Relaxed structures: Cmcm TiSi2(010) on Pnma Mg2SiO4(100)

7 cells of TiSi2(010) on 3 of Mg2SiO4(100), with [20-1] along [01-1]; the film is strained by +0.5% and −4.3% in the plane and +1.2% along its normal. The learned potential PET-MAD placed the film on the substrate, for up to three pairs of terminations. DFT then relaxed up to 6 Å on each side of the interface, with the rest of the substrate held and the rest of the film rigid, and the same atoms of each slab alone.

The strained slab of Cmcm TiSi2(010) alone (56 Si and 28 Ti atoms), relaxed in r2SCAN+rVV10:
84
Lattice="4.7394 5.9408 0 -9.4787 5.9408 0 0 0 25.6" pbc="T T F"
Si -0.619 0.961 6.979
Si 1.412 2.235 7.017
Si -1.973 3.083 7.016
Si -5.358 3.93 7.017
Si 0.058 4.357 6.979
Si -3.326 5.205 6.979
Si 2.09 5.63 7.016
Si -6.712 6.053 6.98
Si -1.295 6.479 7.016
Si -4.681 7.327 7.016
Si 0.735 7.751 6.979
Si -2.65 8.6 6.979
Si -6.035 9.448 6.979
Si -4.004 10.721 7.016
Ti -0.28 2.659 9.12
Ti -3.665 3.507 9.12
Ti 3.782 5.205 9.12
Ti 0.397 6.053 9.12
Ti -2.988 6.902 9.12
Ti -6.374 7.751 9.12
Ti -2.311 10.297 9.12
Si 1.751 3.932 9.616
Si -1.634 4.78 9.616
Si -5.02 5.629 9.616
Si -8.405 6.478 9.615
Si 2.428 7.326 9.615
Si -0.957 8.175 9.615
Si -4.343 9.024 9.615
Si -0.619 0.961 11.245
Si 0.058 4.356 11.245
Si -3.327 5.205 11.245
Si -6.712 6.053 11.245
Si 0.735 7.751 11.245
Si -2.65 8.6 11.245
Si -6.035 9.448 11.245
Ti 1.412 2.235 11.906
Ti -1.973 3.083 11.906
Ti -5.358 3.932 11.906
Ti 2.089 5.629 11.906
Ti -1.296 6.478 11.906
Ti -4.681 7.327 11.906
Ti -4.004 10.721 11.906
Si -0.278 2.659 13.898
Si -3.664 3.508 13.898
Si 1.75 3.934 13.899
Si -1.635 4.783 13.899
Si 3.784 5.205 13.898
Si -5.02 5.631 13.899
Si 0.399 6.054 13.898
Si -8.405 6.48 13.899
Si -2.987 6.903 13.898
Si 2.427 7.329 13.899
Si -6.372 7.751 13.898
Si -0.958 8.178 13.899
Si -4.343 9.026 13.899
Si -2.309 10.297 13.898
Ti -0.62 0.959 15.857
Ti 0.057 4.354 15.857
Ti -3.328 5.203 15.857
Ti -6.714 6.051 15.857
Ti 0.734 7.749 15.857
Ti -2.651 8.598 15.857
Ti -6.037 9.446 15.857
Si 1.41 2.232 16.591
Si -1.975 3.081 16.591
Si -5.36 3.93 16.591
Si 2.087 5.627 16.591
Si -1.298 6.476 16.591
Si -4.683 7.324 16.591
Si -4.006 10.719 16.591
Si -0.284 2.655 18.338
Si -3.67 3.504 18.338
Si 3.778 5.202 18.338
Si 0.393 6.05 18.338
Si -2.993 6.899 18.338
Si -6.378 7.747 18.338
Si -2.316 10.294 18.338
Ti 1.747 3.929 18.534
Ti -1.638 4.778 18.534
Ti -5.023 5.626 18.534
Ti -8.408 6.475 18.534
Ti 2.425 7.324 18.534
Ti -0.961 8.172 18.534
Ti -4.346 9.021 18.534
